Relaxed point defects in Ca2LaGeS4Cl3 (Cmc21)

Each is one defect in a periodic cell, named by the atoms that it adds and removes. Nearby atoms may have rearranged, and its site needn't be the most stable one. Unless it was free, the lattice is the bulk crystal's, which may come from another functional.

One Cl vacancy (Ca12Cl17Ge6La6S24, charge +1), relaxed in r2SCAN:
65
Lattice="-9.4027 0 6.3564 4.7013 -8.7051 6.3564 4.7013 8.7051 6.3564" pbc="T T T"
S -0.057 -0.663 1.242
Ca -1.999 -1.388 3.197
Ca 2.001 -1.434 3.151
Ge -0.018 2.734 3.675
S -0.036 0.659 4.446
S 2.951 -4.792 4.504
S -0.007 -2.858 4.599
S 1.709 3.749 4.636
Cl -6.41 -1.129 5.711
Cl -3.025 -1.12 5.719
Cl 3.038 -1.114 5.687
Cl -4.733 2.124 5.862
Ca 1.994 1.354 6.332
Ca 2.657 -6.871 6.409
Ca -2.052 1.369 6.376
La -0.088 5.185 6.462
Ge 0.024 -2.808 6.828
Ge 4.662 5.99 6.784
S 0.046 -0.751 7.648
S 1.779 -3.86 7.739
S 2.877 5.028 7.719
S 4.782 -5.804 7.812
S -1.729 -3.811 7.769
S -0.009 2.739 7.799
S -2.912 4.883 7.759
Cl 1.649 -7.616 8.813
Cl 6.368 1.152 8.828
Cl -6.41 1.094 8.884
Cl -3.027 1.09 8.928
Cl 3.003 1.081 8.872
Cl -4.68 -2.15 8.999
Cl 4.8 -2.14 9.024
Cl 0.018 6.55 8.983
Ca 2.094 -1.461 9.523
Ca -1.984 -1.425 9.532
La 4.628 3.383 9.504
La -0.028 -5.384 9.615
La -4.734 3.343 9.572
Ge -4.742 -5.93 9.994
Ge -0.002 2.73 10.028
S 0.003 0.679 10.845
S 2.906 -4.984 10.946
S 0.059 -2.837 10.949
S -1.754 3.796 10.918
S 1.752 3.754 10.936
S -4.827 5.914 10.914
S -2.959 -4.977 10.951
Cl 3.312 -1.097 12.019
Cl -2.959 -1.073 12.097
Cl 4.712 2.081 12.083
Cl -4.738 2.193 12.193
Ca -2.743 -7.345 12.695
La -4.647 -3.317 12.727
Ca 2.032 1.378 12.714
Ca -2.047 1.497 12.652
La 0.013 5.336 12.766
Ge 0.068 -2.77 13.163
S 0.15 -0.698 13.947
S -1.704 -3.736 14.1
S 0.007 2.815 14.126
S -3.007 4.949 14.073
Cl 2.984 1.066 15.281
Ca -1.93 -1.307 15.656
Ca 2.054 -1.492 15.901
S -0.182 0.734 17.215

One Cl vacancy (Ca12Cl17Ge6La6S24, charge -1), relaxed in r2SCAN:
65
Lattice="-9.4027 0 6.3564 4.7013 -8.7051 6.3564 4.7013 8.7051 6.3564" pbc="T T T"
S 0.012 -0.752 1.376
Ca 2.043 -1.483 3.198
Ca -2.012 -1.443 3.186
Ge -0.014 2.767 3.662
S -0.001 0.705 4.456
S -0.002 -2.857 4.632
S 1.721 3.822 4.576
S 2.899 -4.971 4.71
Cl -3.025 -1.103 5.682
Cl 3.008 -1.117 5.738
Cl -6.359 -1.099 5.775
Cl -4.679 2.182 5.945
Ca -2.016 1.382 6.332
Ca 2.037 1.423 6.298
Ca 2.734 -7.311 6.361
La -0.014 5.335 6.444
Ge 0 -2.759 6.858
Ge 4.73 5.912 6.87
S -0.108 -0.667 7.578
S 0.011 2.795 7.703
S 4.7 -5.836 7.803
S -1.749 -3.799 7.763
S 2.975 4.899 7.783
S -2.97 5.002 7.759
S 1.752 -3.653 7.913
Cl 3.097 0.998 8.812
Cl 6.419 1.044 8.813
Cl 1.669 -7.588 8.907
Cl -6.401 1.089 8.935
Cl -3.043 1.07 8.867
Cl -4.71 -2.273 9.038
Cl -0.012 6.611 8.997
Ca -2.093 -1.46 9.509
Ca 1.736 -1.266 9.545
La -4.697 3.378 9.504
La 4.78 3.331 9.621
La -0.067 -5.328 9.663
Ge -4.635 -6.038 9.872
Ge 0.01 2.758 9.932
S -0.02 0.682 10.717
S -1.78 3.808 10.736
S 1.807 3.769 10.77
S 2.949 -4.902 10.953
S -0.057 -2.799 10.999
S -4.628 5.784 11.005
S -2.818 -4.933 11.125
Cl 3.077 -1.135 11.881
Cl 6.371 -1.155 12.015
Cl -3.042 -1.086 12.046
Cl -4.722 2.173 12.119
Cl 4.711 2.1 12.197
La -4.678 -3.478 12.514
Ca 2.009 1.428 12.607
Ca -2.047 1.472 12.557
La 0.007 5.264 12.647
Ca -2.71 -7.307 12.74
Ge -0.029 -2.665 13.224
S -0.031 2.833 13.62
S 0.106 -0.589 13.946
S -2.928 4.885 14.148
S -1.787 -3.56 14.279
Cl 2.966 1.157 15.215
Ca 2.011 -1.346 15.972
Ca -1.672 -1.211 16.018
S 0.046 0.519 17.354

One S vacancy (Ca12Cl18Ge6La6S23, charge +2), relaxed in r2SCAN:
65
Lattice="-9.4027 0 6.3564 4.7013 -8.7051 6.3564 4.7013 8.7051 6.3564" pbc="T T T"
S -0.034 -0.74 1.362
Ca 2.147 -1.563 3
S 0.019 -2.74 4.518
S 2.933 -4.979 4.558
S 1.732 3.746 4.636
Cl -2.984 -1.056 5.614
Cl 2.976 -1.022 5.577
Cl -6.377 -1.106 5.815
Cl -4.681 2.216 5.788
Ca 2.654 -7.356 6.374
Ca -2.121 1.416 6.456
Ca 2.128 1.449 6.497
La -0.055 5.364 6.522
Ge 0.005 -2.663 6.739
Ge 4.688 5.906 6.86
S -0.009 -0.544 7.438
S 4.687 -5.809 7.702
S -1.729 -3.666 7.711
S 1.75 -3.652 7.717
S 2.937 4.815 7.732
S -0.009 2.801 7.773
S -2.94 4.915 7.754
Cl 6.377 1.034 8.905
Cl -3.103 1.073 8.917
Cl 1.818 -7.626 8.99
Cl -4.627 -2.24 9.037
Cl 3.087 1.015 8.957
Cl -6.539 1.118 8.963
Cl 4.695 -2.534 9.111
Cl -0.072 6.491 9.099
Ca 2.565 7.101 9.426
La -0.011 -5.346 9.461
Ca -1.973 -1.373 9.527
Ca 1.882 -1.373 9.534
La 4.736 3.339 9.642
La -4.713 3.367 9.56
Ge 4.696 -5.031 9.711
Ge -4.696 -5.987 9.992
Ge 0.005 2.724 10.01
S -0.012 0.651 10.796
S -2.945 -4.948 10.901
S -0.028 -2.875 10.945
S -1.732 3.742 10.945
S 1.777 3.72 10.934
S 2.934 -4.97 10.961
S -4.695 5.851 10.992
Cl 3.02 -1.14 12.014
Cl 6.371 -1.159 12.09
Cl -3.023 -1.085 12.067
Cl -4.71 2.167 12.171
Cl 4.713 2.191 12.302
La -4.729 -3.312 12.54
Ca -2.617 -7.257 12.698
Ca 2.009 1.347 12.719
Ca -2.014 1.425 12.725
La 0.059 5.331 12.723
Ge 0.01 -2.763 13.175
S 0.033 -0.704 13.99
S -1.748 -3.762 14.115
S 0.023 2.815 14.13
S -2.961 4.841 14.089
Cl 3.055 1.067 15.256
Ca -1.938 -1.411 15.91
Ca 1.985 -1.399 15.965
S 0.013 0.676 17.219

One S vacancy (Ca12Cl18Ge6La6S23, charge -2), loosely relaxed in r2SCAN:
65
Lattice="-9.4027 0 6.3564 4.7013 -8.7051 6.3564 4.7013 8.7051 6.3564" pbc="T T T"
S -0.01 -0.77 1.415
Ca 2.182 -1.615 3.094
Ge -0.019 2.373 3.752
S 1.784 3.77 4.389
S 2.934 -4.901 4.62
S 0.037 -2.701 4.575
Cl -2.998 -1.065 5.584
Cl 3.02 -1.056 5.627
Cl -6.384 -1.107 5.742
Cl -4.816 2.186 5.819
La -0.054 5.214 6.081
Ca -2.17 1.525 6.186
Ca 2.084 1.538 6.225
Ca 2.734 -7.32 6.435
La 4.699 -3.378 6.502
Ge 0.023 -2.645 6.815
Ge 4.703 5.881 6.895
S -0.067 2.766 7.138
S 0.008 -0.543 7.486
S 2.955 4.788 7.732
S 4.687 -5.886 7.781
S 1.781 -3.633 7.764
S -3.014 4.892 7.771
S -1.664 -3.64 7.868
Cl -3.035 1.19 8.8
Cl 2.967 1.193 8.83
Cl 6.359 1.136 8.897
Cl -0.061 6.382 8.857
Cl 1.747 -7.755 8.99
Cl -4.583 -2.136 8.957
Cl -6.451 1.02 8.953
Cl 4.66 -2.08 9.1
Ca 2.528 6.993 9.431
La 0.097 -5.329 9.529
Ca -1.907 -1.234 9.569
Ca 1.89 -1.248 9.575
La -4.765 3.397 9.609
La 4.648 3.381 9.735
Ge 0.094 2.841 9.851
Ge -4.714 -5.934 10.06
S 2.85 -4.95 10.717
S 0.009 0.651 10.889
S -2.974 -4.928 10.986
S -0.038 -2.85 10.973
S -4.709 5.905 11.018
S -1.736 3.836 11.091
S 1.949 3.833 11.177
Cl -3.029 -1.081 12.088
Cl 3.003 -1.08 12.064
Cl 6.407 -1.111 12.122
Cl -4.657 2.11 12.145
Cl 4.773 2.151 12.363
Ca 1.981 1.403 12.73
Ca -1.951 1.472 12.686
La 0.077 5.281 12.697
Ca -2.753 -7.299 12.751
Ge -0.027 -2.745 13.2
S -1.796 -3.722 14.143
S 0.014 -0.708 14.074
S 0.025 2.836 14.198
S -2.974 4.842 14.183
Cl 3.043 1.076 15.28
Ca 2.056 -1.502 15.903
Ca -2.025 -1.376 15.93
S -0.031 0.693 17.203

One S vacancy (Ca12Cl18Ge6La6S23, charge +1, atomic moments summing to 0.7 μB), relaxed in r2SCAN:
65
Lattice="-9.4027 0 6.3564 4.7013 -8.7051 6.3564 4.7013 8.7051 6.3564" pbc="T T T"
S -0.024 -0.75 1.36
Ca 2.163 -1.591 3.019
S 0.024 -2.738 4.54
S 2.95 -4.937 4.553
S 1.74 3.623 4.671
Cl -2.975 -1.053 5.627
Cl 2.994 -1.057 5.577
Cl -6.381 -1.124 5.76
Cl -4.721 2.184 5.825
Ca 2.659 -7.365 6.346
Ca 2.127 1.416 6.487
Ca -2.138 1.45 6.478
La -0.046 5.292 6.471
Ge 0.033 -2.687 6.765
Ge 4.685 5.906 6.852
S 0.017 -0.569 7.469
S 4.675 -5.972 7.672
S -1.699 -3.695 7.731
S 1.777 -3.68 7.749
S 2.947 4.821 7.75
S -0.006 2.785 7.796
S -2.994 4.884 7.795
Cl 4.684 -1.893 8.857
Cl -6.511 1.063 8.934
Cl 6.417 1.129 8.903
Cl 1.779 -7.666 8.958
Cl -4.608 -2.214 8.97
Cl -3.091 1.089 8.952
Cl 3.046 1.126 8.985
Cl -0.081 6.456 9.069
Ca 2.559 7.099 9.427
La 0.031 -5.354 9.525
Ca -1.962 -1.387 9.522
Ca 1.963 -1.361 9.54
Ge 4.699 -4.915 9.633
La -4.792 3.35 9.609
La 4.755 3.364 9.633
Ge -4.693 -5.968 9.99
Ge 0.007 2.722 10.028
S 0.013 0.649 10.812
S -2.939 -4.947 10.901
S 1.773 3.738 10.947
S 2.93 -5.059 10.998
S -0.014 -2.864 10.961
S -1.734 3.732 10.96
S -4.718 5.863 10.984
Cl -3.018 -1.106 12.029
Cl 3.01 -1.167 12.067
Cl 6.363 -1.186 12.096
Cl -4.687 2.144 12.21
Cl 4.717 2.181 12.272
Ca -2.667 -7.294 12.684
La -4.702 -3.367 12.689
Ca -1.993 1.394 12.717
Ca 2.029 1.354 12.724
La 0.048 5.325 12.711
Ge -0.021 -2.784 13.192
S 0 -0.717 13.988
S -1.798 -3.768 14.136
S 0.036 2.819 14.122
S -2.953 4.849 14.072
Cl 3.054 1.068 15.258
Ca -2.004 -1.383 15.895
Ca 1.964 -1.41 15.93
S -0.003 0.673 17.174

One Ca vacancy (Ca11Cl18Ge6La6S24, charge -2), loosely relaxed in r2SCAN:
65
Lattice="-9.4027 0 6.3564 4.7013 -8.7051 6.3564 4.7013 8.7051 6.3564" pbc="T T T"
S -0.075 -0.738 1.299
Ca 1.996 -1.337 3.096
Ca -2.032 -1.437 3.173
Ge -0.009 2.791 3.622
S -0.044 0.725 4.463
S 2.98 -4.994 4.607
S 0.023 -2.836 4.594
S 1.731 3.803 4.601
Cl 2.995 -1.166 5.699
Cl -3.008 -1.107 5.702
Cl -6.393 -1.18 5.782
Cl -4.655 2.217 5.898
Ca 2.042 1.404 6.25
Ca -2.059 1.443 6.329
Ca 2.848 -7.326 6.397
La -0.013 5.351 6.408
Ge 0.006 -2.784 6.825
Ge 4.654 5.925 6.848
S -0.011 -0.72 7.63
S -1.75 -3.8 7.74
S 4.805 -5.883 7.794
S 1.733 -3.81 7.785
S 0.004 2.813 7.755
S 2.907 4.884 7.774
S -2.938 5.009 7.803
Cl 2.995 1.093 8.823
Cl 6.353 1.106 8.817
Cl 1.678 -7.598 8.892
Cl -2.994 1.082 8.885
Cl -4.74 -2.123 8.951
Cl 4.721 -2.126 8.973
Cl -0.019 6.571 9.013
Cl -6.385 1.132 9.091
Ca -2.055 -1.485 9.497
Ca 2.022 -1.442 9.48
La -4.756 3.332 9.495
La 4.694 3.345 9.575
La -0.048 -5.375 9.681
Ge -4.645 -5.985 10.023
Ge 0.01 2.736 9.981
S -2.935 -4.83 10.835
S 0.023 0.678 10.79
S 2.95 -4.898 10.95
S -1.741 3.74 10.915
S 1.759 3.754 10.924
S 0.003 -2.808 10.965
S -4.731 5.828 10.976
Cl -3.027 -1.091 12.025
Cl 3.015 -1.097 12.013
Cl 6.374 -1.098 12.063
Cl 4.73 2.108 12.149
Cl -4.679 2.195 12.17
La -4.651 -3.437 12.745
Ca -1.997 1.409 12.669
Ca 2.012 1.418 12.698
La -0.032 5.355 12.728
Ge 0.014 -2.713 13.194
S 0.024 -0.641 13.965
S -1.75 -3.681 14.134
S -0.018 2.83 14.125
S -2.991 4.912 14.14
Cl 3.021 1.106 15.201
Ca -1.958 -1.334 15.901
Ca 1.962 -1.315 16.022
S 0.006 0.653 17.129

One Ca vacancy (Ca11Cl18Ge6La6S24, charge -1, atomic moments summing to 0.6 μB), relaxed in r2SCAN:
65
Lattice="-9.4027 0 6.3564 4.7013 -8.7051 6.3564 4.7013 8.7051 6.3564" pbc="T T T"
S -0.04 -0.666 1.184
Ca 2.01 -1.324 3.083
Ca -1.996 -1.392 3.181
Ge -0.025 2.788 3.61
S -0.05 0.713 4.438
S 2.984 -5.03 4.593
S 0.032 -2.843 4.59
S 1.711 3.807 4.597
Cl 2.993 -1.17 5.689
Cl -2.996 -1.112 5.706
Cl -6.377 -1.173 5.78
Cl -4.644 2.222 5.913
Ca 2.038 1.39 6.237
Ca -2.054 1.435 6.342
Ca 2.767 -7.315 6.388
La 4.714 -3.44 6.385
La -0.022 5.344 6.418
Ge 0.001 -2.78 6.826
Ge 4.667 5.951 6.807
S -0.014 -0.712 7.627
S 4.773 -5.888 7.778
S -1.745 -3.804 7.759
S 1.733 -3.801 7.785
S 0.013 2.813 7.766
S -2.938 5.007 7.815
S 2.92 4.951 7.77
Cl 2.999 1.098 8.821
Cl 1.675 -7.594 8.885
Cl -2.992 1.09 8.903
Cl 6.38 1.081 8.856
Cl -4.728 -2.167 8.994
Cl 4.668 -2.156 8.973
Cl 0.027 6.554 9.023
Cl -6.385 1.14 9.114
Ca -2.048 -1.456 9.504
Ca 1.997 -1.421 9.498
La -4.756 3.322 9.507
La 4.685 3.354 9.547
La -0.021 -5.372 9.703
Ge -4.627 -5.944 9.994
Ge 0.012 2.739 9.991
S 0.023 0.677 10.816
S -2.919 -4.889 10.886
S -1.737 3.748 10.928
S 1.764 3.758 10.925
S -4.728 5.853 10.94
S 2.942 -4.906 10.957
S -0.01 -2.787 11.005
Cl -3.036 -1.101 12.046
Cl 3.002 -1.094 12.038
Cl 6.358 -1.097 12.044
Cl 4.736 2.136 12.131
Cl -4.692 2.229 12.201
Ca -2.031 1.413 12.671
Ca 2.056 1.448 12.695
La -0.019 5.371 12.735
Ge 0.004 -2.723 13.232
S -0.006 -0.618 14.019
S -1.763 -3.721 14.125
S -0.012 2.811 14.12
S -2.992 4.946 14.13
Cl 3.043 1.1 15.2
Ca -2.089 -1.468 15.873
Ca 2.064 -1.38 16
S 0.047 0.607 17.027

One La vacancy (Ca12Cl18Ge6La5S24, charge -3), loosely relaxed in r2SCAN:
65
Lattice="-9.4027 0 6.3564 4.7013 -8.7051 6.3564 4.7013 8.7051 6.3564" pbc="T T T"
S 0.102 -0.678 1.308
Ca -1.981 -1.397 3.1
Ca 2.066 -1.427 3.344
Ge -0.005 2.711 3.55
S -0.01 0.653 4.434
S 2.879 -4.971 4.467
S -0.035 -2.865 4.623
S 1.766 3.659 4.591
Cl -6.373 -1.064 5.632
Cl -3.03 -1.105 5.617
Cl 3.003 -1.045 5.806
Cl -4.693 2.126 5.852
La -0.006 5.405 6.166
Ca -1.974 1.378 6.341
Ca 2.022 1.37 6.335
Ca 2.725 -7.104 6.364
Ge 4.769 5.982 6.827
Ge -0.066 -2.793 6.861
S 4.707 -5.719 7.75
S -1.874 -3.775 7.73
S -0.09 -0.73 7.681
S 0.021 2.878 7.726
S -2.891 4.947 7.734
S 1.614 -3.844 7.821
S 3.032 4.953 7.758
Cl 6.347 0.998 8.807
Cl 1.652 -7.592 8.861
Cl -4.717 -2.076 8.913
Cl -6.357 1.093 8.875
Cl -2.984 1.103 8.873
Cl 3.02 1.102 8.899
Cl 0.029 6.554 8.88
Ca 2.067 -1.496 9.445
Cl 4.712 -2.326 9.55
La 4.837 3.346 9.536
La -0.15 -5.353 9.593
Ca -2.083 -1.486 9.647
La -4.674 3.368 9.552
Ge 0.004 2.791 9.947
Ge -4.709 -5.931 10.002
S 0.016 0.732 10.762
S -2.902 -4.99 10.857
S -1.754 3.789 10.902
S 1.736 3.815 10.898
S 2.942 -5.046 10.951
S 0.031 -2.836 10.987
S -4.692 5.886 10.956
Cl -3.025 -1.035 12.067
Cl 2.94 -1.04 12.075
Cl 4.672 2.154 12.137
Cl 6.477 -1.012 12.163
Cl -4.678 2.249 12.214
Ca -2.021 1.356 12.646
Ca 1.982 1.469 12.647
Ca -2.749 -7.187 12.728
La -0.011 5.346 12.75
Ge -0.001 -2.779 13.221
S -0.008 -0.704 13.999
S -0.031 2.807 14.096
S -2.878 4.971 14.101
S -1.694 -3.802 14.185
Cl 3.018 1.035 15.129
Ca 2.02 -1.425 15.835
Ca -2.055 -1.462 15.88
S -0.015 0.695 17.166

One La vacancy (Ca12Cl18Ge6La5S24, charge -2, atomic moments summing to 0.7 μB), loosely relaxed in r2SCAN:
65
Lattice="-9.4027 0 6.3564 4.7013 -8.7051 6.3564 4.7013 8.7051 6.3564" pbc="T T T"
S 0.108 -0.645 1.327
Ca -2.017 -1.392 3.108
Ca 2.121 -1.447 3.365
Ge 0.008 2.721 3.674
S 0 0.631 4.444
S 2.887 -4.927 4.458
S -0.032 -2.85 4.602
S 1.788 3.676 4.611
Cl -6.378 -1.089 5.605
Cl -3.036 -1.097 5.624
Cl 3.012 -1.047 5.832
Cl -4.67 2.14 5.837
La -0.014 5.425 6.193
Ca 2.627 -7.096 6.275
Ca -1.985 1.378 6.365
Ca 2.051 1.371 6.359
Ge -0.056 -2.79 6.838
Ge 4.759 6.009 6.797
S -0.075 -0.719 7.65
S -1.857 -3.767 7.727
S 0.024 2.884 7.721
S -2.911 4.935 7.721
S 3.024 4.994 7.747
S 4.733 -5.967 7.809
S 1.624 -3.834 7.819
Cl 1.668 -7.57 8.83
Cl 6.354 1.019 8.829
Cl -4.697 -2.095 8.912
Cl -6.354 1.092 8.867
Cl -2.985 1.102 8.884
Cl 3.024 1.111 8.915
Cl 0.017 6.545 8.888
Cl 4.702 -2.365 9.547
Ca 2.069 -1.475 9.452
La 4.821 3.36 9.512
La -0.16 -5.355 9.574
La -4.656 3.361 9.566
Ca -2.076 -1.476 9.65
Ge 0.001 2.787 9.945
Ge -4.707 -5.911 10.002
S 0.016 0.725 10.757
S -2.904 -4.982 10.877
S -1.754 3.784 10.905
S 1.733 3.817 10.888
S -4.704 5.904 10.937
S 2.931 -5.038 10.958
S 0.031 -2.848 10.978
Cl -3.027 -1.046 12.072
Cl 2.937 -1.041 12.085
Cl 4.646 2.188 12.125
Cl 6.464 -1.009 12.154
Cl -4.672 2.279 12.247
Ca -2.649 -7.249 12.648
Ca 1.974 1.473 12.643
Ca -2.019 1.338 12.651
La -0.001 5.341 12.745
Ge -0.02 -2.784 13.208
S -0.026 -0.714 14
S -0.036 2.807 14.102
S -2.89 5.016 14.096
S -1.707 -3.818 14.195
Cl 3.004 1.037 15.134
Ca 2.022 -1.441 15.802
Ca -2.08 -1.458 15.864
S -0.03 0.72 17.196

One Ge vacancy (Ca12Cl18Ge5La6S24, charge -4), relaxed in r2SCAN:
65
Lattice="-9.4027 0 6.3564 4.7013 -8.7051 6.3564 4.7013 8.7051 6.3564" pbc="T T T"
S 0.034 -0.625 1.244
Ca -1.857 -1.285 3.287
Ca 1.816 -1.266 3.36
S 2.92 -4.954 4.477
S -0.037 0.491 4.496
S -0.017 -2.997 4.66
S 1.982 3.841 4.651
Cl -6.355 -1.08 5.626
Cl -3.021 -1.143 5.781
Cl 3.042 -1.133 5.785
Cl -4.784 2.041 5.874
La 0.028 5.188 6.045
Ca 1.901 1.426 6.132
Ca -1.944 1.489 6.166
Ca 2.775 -7.231 6.375
La 4.691 -3.543 6.489
Ge 4.739 6.013 6.828
Ge 0.009 -2.808 6.879
S 4.685 -5.872 7.672
S 0.014 -0.77 7.725
S 0.007 2.848 7.743
S -1.715 -3.843 7.822
S 1.786 -3.813 7.772
S 3.032 5.036 7.848
S -3.087 4.943 7.875
Cl 1.64 -7.648 8.846
Cl 6.396 1.029 8.843
Cl 2.99 1.094 8.797
Cl -2.995 1.168 8.832
Cl -6.362 1.045 8.887
Cl 0.026 6.509 8.853
Cl -4.746 -2.133 8.97
Cl 4.699 -2.157 9.119
Ca -2.096 -1.391 9.465
La 4.739 3.331 9.469
Ca 2.021 -1.481 9.568
La -4.938 3.407 9.704
La 0.221 -5.303 9.756
Ge -4.692 -5.957 9.98
Ge 0.006 2.778 9.965
S 0.034 0.716 10.787
S -2.951 -4.92 10.874
S -1.734 3.759 10.948
S 1.753 3.785 10.917
S 2.718 -4.842 11.028
S -0.121 -2.736 10.982
S -4.561 5.95 10.959
Cl -3.055 -1.093 12.015
Cl 2.988 -1.079 12.093
Cl 6.405 -1.069 12.062
Cl 4.722 2.103 12.07
Cl -4.627 2.127 12.284
Ca -1.975 1.343 12.671
Ca 2.058 1.466 12.684
La -0.034 5.357 12.747
Ca -2.805 -7.245 12.753
Ge -0.052 -2.743 13.21
S -0.041 -0.666 13.993
S -1.836 -3.731 14.109
S -0.004 2.824 14.095
S -2.903 5.018 14.129
Cl 3.04 1.149 15.197
Ca 2.104 -1.392 15.781
Ca -1.994 -1.481 15.949
S 0.014 0.678 17.108

One Ge vacancy (Ca12Cl18Ge5La6S24, charge -3, atomic moments summing to 0.6 μB), loosely relaxed in r2SCAN:
65
Lattice="-9.4027 0 6.3564 4.7013 -8.7051 6.3564 4.7013 8.7051 6.3564" pbc="T T T"
S 0.025 -0.647 1.292
Ca -1.987 -1.403 3.187
Ca 1.95 -1.381 3.277
S 2.928 -4.935 4.483
S -0.018 -2.922 4.619
S -0.046 0.502 4.61
S 1.954 3.79 4.637
Cl -6.366 -1.083 5.64
Cl -3.026 -1.111 5.719
Cl 3.036 -1.111 5.758
Cl -4.823 2.073 5.898
La 0.001 5.177 6.017
Ca 2.022 1.507 6.223
Ca -2.066 1.566 6.283
Ca 2.769 -7.236 6.368
La 4.696 -3.552 6.513
Ge 0.005 -2.789 6.843
Ge 4.738 5.996 6.842
S -0.003 -0.697 7.581
S 4.67 -5.888 7.704
S 0.009 2.848 7.744
S -1.715 -3.796 7.809
S 1.771 -3.769 7.771
S 3.036 4.973 7.826
S -3.081 4.932 7.866
Cl 6.409 1.037 8.847
Cl 3.015 1.105 8.829
Cl 0.011 6.483 8.838
Cl 1.675 -7.667 8.866
Cl -6.415 1.037 8.921
Cl -3.039 1.163 8.883
Cl -4.718 -2.131 8.955
Cl 4.689 -2.169 9.132
Ca -2.067 -1.378 9.475
Ca 2.006 -1.427 9.538
La 4.773 3.334 9.489
La 0.207 -5.314 9.745
La -4.946 3.415 9.7
Ge -4.686 -5.952 9.98
Ge 0.013 2.782 9.966
S 0.045 0.707 10.765
S -2.949 -4.915 10.88
S 1.764 3.784 10.918
S 2.73 -4.923 11.007
S -0.095 -2.747 10.969
S -1.724 3.757 10.95
S -4.578 5.95 10.978
Cl -3.046 -1.107 12.016
Cl 2.986 -1.089 12.067
Cl 6.406 -1.086 12.073
Cl 4.727 2.14 12.099
Cl -4.6 2.152 12.294
Ca -1.951 1.329 12.672
Ca 2.06 1.449 12.687
La -0.019 5.356 12.729
Ca -2.822 -7.249 12.758
Ge -0.048 -2.747 13.203
S -0.03 -0.672 13.988
S -1.835 -3.724 14.11
S 0.008 2.83 14.097
S -2.891 5.002 14.121
Cl 3.054 1.145 15.204
Ca 2.089 -1.396 15.793
Ca -1.994 -1.464 15.947
S 0.007 0.681 17.109

One interstitial Cl atom (Ca12Cl19Ge6La6S24, charge +1), loosely relaxed in r2SCAN:
67
Lattice="-9.4027 0 6.3564 4.7013 -8.7051 6.3564 4.7013 8.7051 6.3564" pbc="T T T"
S 0.058 -0.663 1.289
Ca -2.025 -1.348 3.109
Ca 2.067 -1.42 3.202
Ge 0.039 2.753 3.675
S -0.061 -2.795 4.531
S 0.035 0.677 4.459
S 3.064 -4.835 4.647
S 1.805 3.779 4.568
Cl -6.336 -1.086 5.69
Cl -2.959 -1.092 5.715
Cl 3.109 -1.134 5.701
Cl -4.689 2.13 6.005
Ca 2.106 1.416 6.244
Ca 2.719 -7.232 6.363
Ca -1.957 1.429 6.359
La 0.075 5.344 6.388
Ge -0.293 -2.791 6.709
Ge 4.752 5.987 6.815
S 1.244 -4.456 7.338
S 0.094 -0.863 7.659
S -2.901 4.941 7.746
S 2.983 4.98 7.727
S 4.749 -5.835 7.801
S -1.924 -3.816 7.771
S 0.076 2.811 7.754
Cl 2.662 -3.287 8.226
Cl 3.065 1.177 8.797
Cl 1.667 -7.545 8.916
Cl -2.94 1.104 8.891
Cl 6.455 1.204 8.908
Cl -4.664 -2.131 9.019
Cl -6.338 1.098 8.957
Cl 0.045 6.527 9.014
Cl 4.901 -1.913 9.066
Ca -1.996 -1.405 9.519
La 4.714 3.397 9.498
La -4.644 3.368 9.554
La -0.144 -5.436 9.809
Ca 1.985 -1.068 9.777
Ge -4.679 -5.929 10.034
Ge 0.049 2.802 9.975
S 0.042 0.743 10.817
S 0.067 -2.81 10.939
S -1.714 3.793 10.909
S 1.786 3.794 10.938
S -2.864 -4.983 10.97
S 2.993 -4.972 11.014
S -4.649 5.872 10.953
Cl -2.901 -1.005 12.043
Cl 6.447 -1.055 12.124
Cl 4.675 2.151 12.112
Cl 3.105 -1.03 12.195
Cl -4.643 2.21 12.183
Ca -1.981 1.502 12.715
La 0.004 5.366 12.749
Ca -2.706 -7.369 12.794
La -4.391 -3.272 12.768
Ca 2.006 1.481 12.769
Ge 0.073 -2.71 13.178
S 0.076 -0.651 13.987
S -1.685 -3.697 14.133
S -2.911 4.965 14.125
S 0.01 2.874 14.171
Cl 3.017 1.076 15.28
Ca 2.078 -1.465 15.873
Ca -1.878 -1.29 15.948
S 0.018 0.719 17.194

One interstitial Cl atom (Ca12Cl19Ge6La6S24, charge -1), loosely relaxed in r2SCAN:
67
Lattice="-9.4027 0 6.3564 4.7013 -8.7051 6.3564 4.7013 8.7051 6.3564" pbc="T T T"
S 0.156 -0.711 1.283
Ca -1.931 -1.488 2.985
Ca 2.274 -1.368 3.23
Ge -0.034 2.769 3.634
S 0.033 0.732 4.475
S 1.68 3.889 4.548
S 0.107 -2.791 4.59
S 2.908 -5.189 4.702
Cl -2.911 -1.146 5.365
Cl 2.957 -0.986 5.891
Cl -4.686 2.12 5.858
Ca -2.018 1.329 6.339
Ca 2.054 1.596 6.305
La -0.137 5.377 6.267
Ca 2.727 -7.406 6.38
La 4.698 -3.371 6.405
Ca -7.371 1.224 6.373
Ge -0.08 -2.721 6.817
Ge 4.835 5.935 6.803
S -0.185 -0.67 7.649
S -3.001 4.98 7.632
S -1.837 -3.765 7.741
S -0.004 2.914 7.727
S 3.089 4.901 7.711
S 4.692 -5.906 7.77
S 1.661 -3.712 7.796
Cl -4.662 -0.908 7.871
Cl 6.368 1.106 8.808
Cl 3.011 1.187 8.847
Cl 0.017 6.565 8.806
Cl 1.687 -7.629 8.873
Cl 4.642 -2.117 9.033
Cl -6.497 1.331 9.032
Cl -2.867 1.376 9.005
Ca 1.903 -1.3 9.45
Ca -2.314 -1.376 9.497
La -4.693 3.463 9.528
La -0.042 -5.358 9.589
La 4.785 3.379 9.613
Cl -4.726 -2.817 9.988
Ge 0.03 2.863 9.962
Ge -4.698 -6.071 10.051
S 0.032 0.802 10.779
S 2.866 -4.978 10.902
S -0.128 -2.768 10.872
S -1.691 3.902 10.917
S 1.797 3.857 10.886
S -4.685 5.895 10.932
S -2.905 -5.206 11.065
Cl -1.712 7.541 11.721
Cl 2.954 -1.027 11.976
Cl 6.381 -1.144 12.062
Cl -3.028 -0.975 12.132
Cl -4.667 2.255 12.132
Cl 4.699 2.145 12.2
Ca -1.982 1.52 12.655
Ca 2.01 1.519 12.66
La 0.051 5.424 12.753
Ge -0.069 -2.69 13.088
S -0.041 -0.638 13.909
S -1.785 -3.699 14.095
S -2.808 4.97 14.131
S 0.011 2.865 14.18
Cl 3.029 1.094 15.148
Ca 1.991 -1.419 15.676
Ca -2.029 -1.378 15.855
S -0.012 0.545 17.122
